Relaxed structures from a DFT study of Ru(CH3C(O)CC(CH3)O)(acac)(CO)2 adsorbed on Ru/Si-terminated CsCl-type RuSi(110)

They can include metastable forms and reference structures, such as a clean host or a free molecule. Learned potentials proposed many of the starting structures, and made any amorphous part.

A slab (C12H13O6Ru57Si56), relaxed in rev-vdW-DF2 with the first 56 atoms held:
144
Lattice="14.3579 0 0 -4.786 11.8446 0 0 0 25" pbc="T T F"
Si 3.59 0 6
Si 10.768 0 6
Ru 1.196 0.846 6
Ru 8.375 0.846 6
Si 5.982 1.692 6
Si 13.161 1.692 6
Ru 3.59 2.538 6
Ru 10.768 2.538 6
Si 1.196 3.384 6
Si 8.375 3.384 6
Ru -1.196 4.23 6
Ru 5.982 4.23 6
Si 3.59 5.076 6
Si 10.768 5.076 6
Ru 1.196 5.922 6
Ru 8.375 5.922 6
Si -1.196 6.768 6
Si 5.982 6.768 6
Ru 3.59 7.614 6
Ru 10.768 7.614 6
Si 1.197 8.46 6
Si 8.375 8.46 6
Ru -1.196 9.306 6
Ru 5.982 9.306 6
Si -3.59 10.152 6
Si 3.59 10.152 6
Ru 1.197 10.999 6
Ru 8.375 10.999 6
Si 0 0 8.072
Si 7.179 0 8.072
Ru 4.786 0.846 8.072
Ru 11.965 0.846 8.072
Si 2.393 1.692 8.072
Si 9.572 1.692 8.072
Ru 0 2.538 8.072
Ru 7.179 2.538 8.072
Si 4.786 3.384 8.072
Si 11.965 3.384 8.072
Ru 2.393 4.23 8.072
Ru 9.572 4.23 8.072
Si 0 5.076 8.072
Si 7.179 5.076 8.072
Ru -2.393 5.922 8.072
Ru 4.786 5.922 8.072
Si 2.393 6.768 8.072
Si 9.572 6.768 8.072
Ru 0 7.614 8.072
Ru 7.179 7.614 8.072
Si -2.393 8.46 8.072
Si 4.786 8.46 8.072
Ru 2.393 9.306 8.072
Ru 9.572 9.306 8.072
Si 0 10.152 8.072
Si 7.179 10.152 8.072
Ru -2.393 10.999 8.072
Ru 4.786 10.999 8.072
Ru 8.368 5.912 10.036
Ru 8.395 0.84 10.074
Ru 1.23 0.851 10.137
Ru 10.796 2.479 10.127
Ru -1.202 4.214 10.075
Ru 1.182 5.924 10.063
Ru 3.612 7.622 10.056
Ru 10.772 7.613 10.073
Ru -1.215 9.338 10.094
Ru 6.008 9.324 10.092
Ru 1.184 11.036 10.117
Ru 8.375 11.053 10.109
Si 6.026 1.677 10.193
Si 13.16 1.693 10.221
Ru 3.621 2.514 10.191
Si 1.179 3.414 10.193
Si 8.371 3.386 10.174
Ru 5.952 4.246 10.231
Si 3.598 5.101 10.162
Si 10.75 5.098 10.159
Si -1.207 6.768 10.155
Si 5.967 6.773 10.226
Si 8.372 8.435 10.152
Si 1.205 8.466 10.159
Si -3.592 10.127 10.193
Si 3.61 10.162 10.161
Si -1.194 11.832 10.17
Si 5.996 11.838 10.232
Ru 7.276 2.453 12.131
Ru 9.557 4.264 12.089
Ru 2.375 4.373 12.12
Ru -2.382 5.921 12.103
Ru -0.014 7.611 12.088
Ru 7.223 7.59 12.104
Ru 2.432 9.312 12.096
Ru 9.518 9.273 12.094
Ru 4.776 10.974 12.135
Si -4.736 11.782 12.136
Si 2.297 1.786 12.162
Ru -0.023 2.581 12.169
Si 11.889 3.422 12.156
Ru 4.647 6.07 12.228
Si 2.333 6.859 12.243
Si 0.085 10.058 12.238
Ru 4.818 0.731 12.281
Ru 12.043 0.843 12.29
Si 9.643 1.671 12.294
Si 4.88 3.165 12.251
Si 0.003 5.117 12.25
Si -2.448 8.396 12.263
Si 7.137 10.115 12.305
Ru -2.312 10.872 12.258
Si 2.416 11.813 12.311
Si 7.231 5.109 12.415
Si 9.588 6.749 12.39
Si 4.845 8.497 12.356
C 4.268 4.312 13.641
O 6.643 4.723 13.995
C 5.332 5.209 14.141
Ru 2.799 0.919 14.229
C 4.781 0.738 14.336
O -0.546 3.04 14.306
C -2.101 10.763 14.275
C 3.077 4.044 14.523
C 12.783 0.928 14.711
H 9.457 9.973 14.746
C 12.856 2.374 14.802
H 2.458 6.12 14.919
O 0.782 0.825 15.02
O 2.835 2.863 14.958
C 14.02 0.234 15.058
H 11.889 0.475 15.147
O -2.043 10.029 15.204
O 5.497 0.697 15.279
H 11.714 4.133 15.285
H 1.275 4.84 15.314
C 2.342 5.106 15.313
C 5.262 6.04 15.395
H 6.137 6.703 15.404
H 4.359 6.652 15.463
C 11.849 3.105 15.647
C 9.144 10.664 15.556
H 10.883 2.581 15.674
H 8.123 10.389 15.849
H 5.328 5.386 16.284
H 2.692 5.071 16.358
H 9.846 10.515 16.387
H 12.24 3.151 16.679

A slab (C12H13O6Ru57Si56), relaxed in rev-vdW-DF2 with the first 56 atoms held:
144
Lattice="14.3579 0 0 -4.786 11.8446 0 0 0 25" pbc="T T F"
Si 3.59 0 6
Si 10.768 0 6
Ru 1.196 0.846 6
Ru 8.375 0.846 6
Si 5.982 1.692 6
Si 13.161 1.692 6
Ru 3.59 2.538 6
Ru 10.768 2.538 6
Si 1.196 3.384 6
Si 8.375 3.384 6
Ru -1.196 4.23 6
Ru 5.982 4.23 6
Si 3.59 5.076 6
Si 10.768 5.076 6
Ru 1.196 5.922 6
Ru 8.375 5.922 6
Si -1.196 6.768 6
Si 5.982 6.768 6
Ru 3.59 7.614 6
Ru 10.768 7.614 6
Si 1.197 8.46 6
Si 8.375 8.46 6
Ru -1.196 9.306 6
Ru 5.982 9.306 6
Si -3.59 10.152 6
Si 3.59 10.152 6
Ru 1.197 10.999 6
Ru 8.375 10.999 6
Si 0 0 8.072
Si 7.179 0 8.072
Ru 4.786 0.846 8.072
Ru 11.965 0.846 8.072
Si 2.393 1.692 8.072
Si 9.572 1.692 8.072
Ru 0 2.538 8.072
Ru 7.179 2.538 8.072
Si 4.786 3.384 8.072
Si 11.965 3.384 8.072
Ru 2.393 4.23 8.072
Ru 9.572 4.23 8.072
Si 0 5.076 8.072
Si 7.179 5.076 8.072
Ru -2.393 5.922 8.072
Ru 4.786 5.922 8.072
Si 2.393 6.768 8.072
Si 9.572 6.768 8.072
Ru 0 7.614 8.072
Ru 7.179 7.614 8.072
Si -2.393 8.46 8.072
Si 4.786 8.46 8.072
Ru 2.393 9.306 8.072
Ru 9.572 9.306 8.072
Si 0 10.152 8.072
Si 7.179 10.152 8.072
Ru -2.393 10.999 8.072
Ru 4.786 10.999 8.072
Ru 8.392 0.81 10.123
Ru 1.164 0.869 10.101
Ru 10.742 2.538 10.105
Ru 3.563 2.567 10.102
Ru -1.184 4.213 10.083
Ru 5.97 4.233 10.079
Ru 1.225 5.897 10.1
Ru 8.407 5.86 10.121
Ru 3.598 7.611 10.088
Ru 10.747 7.617 10.08
Ru -1.195 9.299 10.067
Ru 5.948 9.355 10.117
Ru 1.2 10.999 10.081
Ru 8.367 11.006 10.091
Si 10.773 0.012 10.22
Si 5.966 1.693 10.172
Si 13.149 1.699 10.198
Si 1.201 3.399 10.204
Si 8.371 3.375 10.194
Si 3.601 5.086 10.214
Si 10.781 5.065 10.212
Si -1.194 6.775 10.164
Si 5.985 6.767 10.169
Si 1.192 8.458 10.171
Si 8.386 8.463 10.181
Si -3.591 10.147 10.181
Si 3.587 10.145 10.214
Si -1.2 11.837 10.173
Ru 4.767 0.841 12.113
Ru 12.004 0.85 12.146
Ru 7.152 2.539 12.1
Ru 4.82 5.941 12.132
Ru -2.378 5.957 12.1
Ru -0.001 7.623 12.113
Ru 7.183 7.602 12.089
Ru 2.37 9.283 12.116
Ru 9.577 9.327 12.131
Ru -2.38 10.969 12.103
Si 2.394 1.626 12.214
Si 9.593 1.701 12.223
Ru 0.043 2.579 12.208
Ru 2.376 4.241 12.207
Si -0.008 5.134 12.247
Si 7.194 10.115 12.201
Si 2.344 11.835 12.182
Si 0.05 0.025 12.288
Si 4.793 3.378 12.256
Ru 9.563 4.204 12.272
Si 7.178 5.085 12.266
Si 2.389 6.77 12.269
Si 9.577 6.795 12.258
Si 4.791 8.45 12.278
Si -2.378 8.469 12.319
Si -0.011 10.147 12.317
Ru 4.788 11.011 12.267
Si 12.062 3.465 12.473
C 0.053 3.134 14.277
O 12.097 3.486 14.281
O 2.335 3.82 14.333
C 9.302 4.33 14.45
Ru 10.209 2.593 14.657
C 4.7 11.148 14.653
O 11.378 0.765 14.892
C 1.347 3.276 14.907
H 4.43 10.113 14.88
C 6.085 11.45 14.947
C 8.422 0.226 14.99
O 8.485 1.495 15.019
C -1.084 3.44 14.974
O 8.824 5.199 15.1
H 6.653 9.356 15.124
H 2.16 10.48 15.088
H 6.281 0.303 15.203
H 8.013 10.529 15.216
C 6.961 10.349 15.478
C 2.334 11.492 15.477
H 2.364 1.834 16.061
C 1.654 2.657 16.248
C -1.219 3.95 16.377
H 12.394 4.759 16.401
C 10.183 2.9 16.517
H 6.875 10.362 16.578
H 2.385 11.441 16.578
H 0.772 2.245 16.748
H -0.272 4.346 16.757
H 2.168 3.382 16.896
H 12.795 3.159 17.063
O 9.993 3.117 17.637

A slab (C12H13O6Ru57Si56), relaxed in rev-vdW-DF2 with the first 56 atoms held:
144
Lattice="14.3579 0 0 -4.786 11.8446 0 0 0 25" pbc="T T F"
Si 3.59 0 6
Si 10.768 0 6
Ru 1.196 0.846 6
Ru 8.375 0.846 6
Si 5.982 1.692 6
Si 13.161 1.692 6
Ru 3.59 2.538 6
Ru 10.768 2.538 6
Si 1.196 3.384 6
Si 8.375 3.384 6
Ru -1.196 4.23 6
Ru 5.982 4.23 6
Si 3.59 5.076 6
Si 10.768 5.076 6
Ru 1.196 5.922 6
Ru 8.375 5.922 6
Si -1.196 6.768 6
Si 5.982 6.768 6
Ru 3.59 7.614 6
Ru 10.768 7.614 6
Si 1.197 8.46 6
Si 8.375 8.46 6
Ru -1.196 9.306 6
Ru 5.982 9.306 6
Si -3.59 10.152 6
Si 3.59 10.152 6
Ru 1.197 10.999 6
Ru 8.375 10.999 6
Si 0 0 8.072
Si 7.179 0 8.072
Ru 4.786 0.846 8.072
Ru 11.965 0.846 8.072
Si 2.393 1.692 8.072
Si 9.572 1.692 8.072
Ru 0 2.538 8.072
Ru 7.179 2.538 8.072
Si 4.786 3.384 8.072
Si 11.965 3.384 8.072
Ru 2.393 4.23 8.072
Ru 9.572 4.23 8.072
Si 0 5.076 8.072
Si 7.179 5.076 8.072
Ru -2.393 5.922 8.072
Ru 4.786 5.922 8.072
Si 2.393 6.768 8.072
Si 9.572 6.768 8.072
Ru 0 7.614 8.072
Ru 7.179 7.614 8.072
Si -2.393 8.46 8.072
Si 4.786 8.46 8.072
Ru 2.393 9.306 8.072
Ru 9.572 9.306 8.072
Si 0 10.152 8.072
Si 7.179 10.152 8.072
Ru -2.393 10.999 8.072
Ru 4.786 10.999 8.072
Ru 3.564 2.499 10.015
Ru 6.014 4.261 10.041
Ru 1.143 0.859 10.117
Ru 8.374 0.857 10.088
Ru 10.779 2.542 10.064
Ru -1.176 4.244 10.129
Ru 8.401 5.935 10.095
Ru 1.16 5.955 10.148
Ru 3.554 7.636 10.132
Ru 10.794 7.6 10.104
Ru -1.174 9.286 10.12
Ru 5.963 9.278 10.082
Ru 1.237 10.968 10.138
Ru 8.35 10.986 10.082
Si 10.768 0.001 10.165
Si 5.964 1.73 10.184
Si 13.165 1.681 10.219
Si 1.186 3.356 10.188
Si 8.373 3.378 10.171
Si 3.658 5.028 10.168
Si 10.763 5.084 10.194
Si -1.224 6.784 10.236
Si 6.01 6.763 10.194
Si 1.193 8.48 10.173
Si 8.386 8.468 10.183
Si -3.598 10.153 10.182
Si 3.606 10.169 10.216
Si -1.195 11.843 10.179
Si 2.463 6.665 12.043
Ru 11.939 0.821 12.126
Ru 4.779 0.909 12.119
Ru 7.135 2.556 12.126
Si 11.906 3.29 12.115
Ru 2.487 4.133 12.068
Ru 9.552 4.182 12.111
Ru 4.842 5.897 12.138
Ru 7.212 7.633 12.134
Ru 9.576 9.334 12.124
Ru -2.406 11.018 12.115
Ru 4.821 11.033 12.116
Ru 0.029 2.589 12.22
Si 0.007 5.186 12.241
Ru 11.918 5.923 12.19
Si 4.853 8.517 12.204
Si -0.018 0.042 12.319
Si 7.194 0.033 12.282
Si 2.415 1.663 12.259
Si 7.188 5.061 12.277
Si 9.555 6.791 12.284
Ru -0.032 7.73 12.275
Si -2.432 8.471 12.285
Ru 2.36 9.345 12.305
Si 7.205 10.145 12.338
Si -0.024 10.28 12.282
Si 9.491 1.684 12.356
Si 4.828 3.413 12.815
C -0.012 4.311 13.93
O 12.136 5.182 14.181
Ru 2.004 7.239 14.175
C 0.057 7.647 14.331
C 2.366 9.23 14.323
O 4.71 3.747 14.544
O 4.091 6.523 14.537
C -1.235 4.537 14.665
C 1.166 4.278 14.825
H 7.173 2.738 14.999
O 1.817 5.327 15.098
H 2.596 2.776 15.325
O -0.623 7.733 15.299
O 2.483 9.845 15.333
H 0.905 2.195 15.368
C 5.629 4.128 15.418
C 1.562 3.044 15.592
C 4.841 6.518 15.57
H 5.295 8.575 15.842
C 6.573 3.066 15.872
C 5.684 5.419 15.911
C -1.396 4.122 16.104
H 6.015 2.179 16.207
H -1.125 3.068 16.25
H 11.921 4.284 16.408
C 4.865 7.745 16.431
H 1.561 3.272 16.669
H 7.249 3.413 16.662
H -0.748 4.739 16.747
H 6.406 5.598 16.708
H 3.841 8.052 16.69
H 5.453 7.607 17.345

A slab (C12H13O6Ru57Si56), relaxed in rev-vdW-DF2 with the first 56 atoms held:
144
Lattice="14.3579 0 0 -4.786 11.8446 0 0 0 25" pbc="T T F"
Si 3.59 0 6
Si 10.768 0 6
Ru 1.196 0.846 6
Ru 8.375 0.846 6
Si 5.982 1.692 6
Si 13.161 1.692 6
Ru 3.59 2.538 6
Ru 10.768 2.538 6
Si 1.196 3.384 6
Si 8.375 3.384 6
Ru -1.196 4.23 6
Ru 5.982 4.23 6
Si 3.59 5.076 6
Si 10.768 5.076 6
Ru 1.196 5.922 6
Ru 8.375 5.922 6
Si -1.196 6.768 6
Si 5.982 6.768 6
Ru 3.59 7.614 6
Ru 10.768 7.614 6
Si 1.197 8.46 6
Si 8.375 8.46 6
Ru -1.196 9.306 6
Ru 5.982 9.306 6
Si -3.59 10.152 6
Si 3.59 10.152 6
Ru 1.197 10.999 6
Ru 8.375 10.999 6
Si 0 0 8.072
Si 7.179 0 8.072
Ru 4.786 0.846 8.072
Ru 11.965 0.846 8.072
Si 2.393 1.692 8.072
Si 9.572 1.692 8.072
Ru 0 2.538 8.072
Ru 7.179 2.538 8.072
Si 4.786 3.384 8.072
Si 11.965 3.384 8.072
Ru 2.393 4.23 8.072
Ru 9.572 4.23 8.072
Si 0 5.076 8.072
Si 7.179 5.076 8.072
Ru -2.393 5.922 8.072
Ru 4.786 5.922 8.072
Si 2.393 6.768 8.072
Si 9.572 6.768 8.072
Ru 0 7.614 8.072
Ru 7.179 7.614 8.072
Si -2.393 8.46 8.072
Si 4.786 8.46 8.072
Ru 2.393 9.306 8.072
Ru 9.572 9.306 8.072
Si 0 10.152 8.072
Si 7.179 10.152 8.072
Ru -2.393 10.999 8.072
Ru 4.786 10.999 8.072
Ru 8.402 0.874 10.04
Ru 1.253 0.853 10.114
Ru 3.611 2.552 10.139
Ru 10.799 2.569 10.066
Ru -1.16 4.216 10.101
Ru 5.974 4.231 10.077
Ru 1.23 5.897 10.086
Ru 8.376 5.916 10.084
Ru 3.599 7.627 10.081
Ru 10.775 7.609 10.075
Ru -1.226 9.324 10.101
Ru 6.001 9.323 10.086
Ru 1.155 11.014 10.062
Ru 8.409 11.036 10.09
Si 6.028 1.68 10.223
Si 13.159 1.676 10.213
Si 1.2 3.377 10.219
Si 8.385 3.384 10.181
Si 3.592 5.085 10.219
Si 10.762 5.079 10.182
Si -1.203 6.764 10.171
Si 5.981 6.765 10.178
Si 8.354 8.448 10.172
Si 1.188 8.473 10.168
Si -3.611 10.145 10.205
Si 3.56 10.181 10.188
Si -1.183 11.833 10.236
Si 5.961 11.837 10.159
Ru 11.849 0.821 12.107
Ru 7.213 2.575 12.126
Ru 9.577 4.222 12.127
Ru 4.808 5.948 12.129
Ru 11.955 5.912 12.118
Ru 0.01 7.588 12.092
Ru 7.156 7.599 12.124
Ru 9.514 9.248 12.096
Ru 2.375 9.326 12.109
Ru 4.735 10.995 12.121
Si 2.481 1.678 12.183
Ru -0.014 2.513 12.176
Si 4.817 3.419 12.199
Si 11.939 3.363 12.204
Ru 2.363 4.246 12.214
Si -0.053 5.079 12.197
Si 2.428 6.847 12.21
Si -2.415 8.391 12.239
Si 0.043 10.151 12.238
Ru -2.337 10.865 12.246
Ru 4.853 0.865 12.25
Si 9.467 1.633 12.345
Si 7.201 5.083 12.324
Si 9.542 6.715 12.325
Si 4.79 8.473 12.323
Si 7.088 10.109 12.349
Si 9.256 11.662 12.477
Si 2.411 11.807 12.801
Ru 1.122 0.61 14.138
O 0.276 2.537 14.341
O 2.3 4.567 14.342
C -2.382 10.908 14.319
C 4.957 1.015 14.399
O 2.26 11.7 14.508
C 5.984 0.434 15.104
O 2.752 1.747 15.14
C 4.006 1.814 15.164
H 12.146 2.353 15.164
C 1.525 5.028 15.236
O -1.846 10.329 15.199
C -0.282 3.265 15.272
H 4.52 3.857 15.334
H 1.744 7.141 15.339
C 9.652 11.536 15.4
C 0.259 4.495 15.624
C 12.847 2.723 15.932
C 4.558 2.964 15.983
H 3.106 6.242 16.032
C 2.011 6.261 15.956
O 8.981 10.935 16.132
H 5.601 2.815 16.283
H -0.282 5.062 16.382
C 6.02 0.207 16.587
H 13.109 1.861 16.566
H 12.348 3.478 16.552
H 1.212 10.965 16.767
H 3.913 3.162 16.85
H 1.557 6.388 16.947
H 6.961 0.587 17.015
H 5.164 0.649 17.108
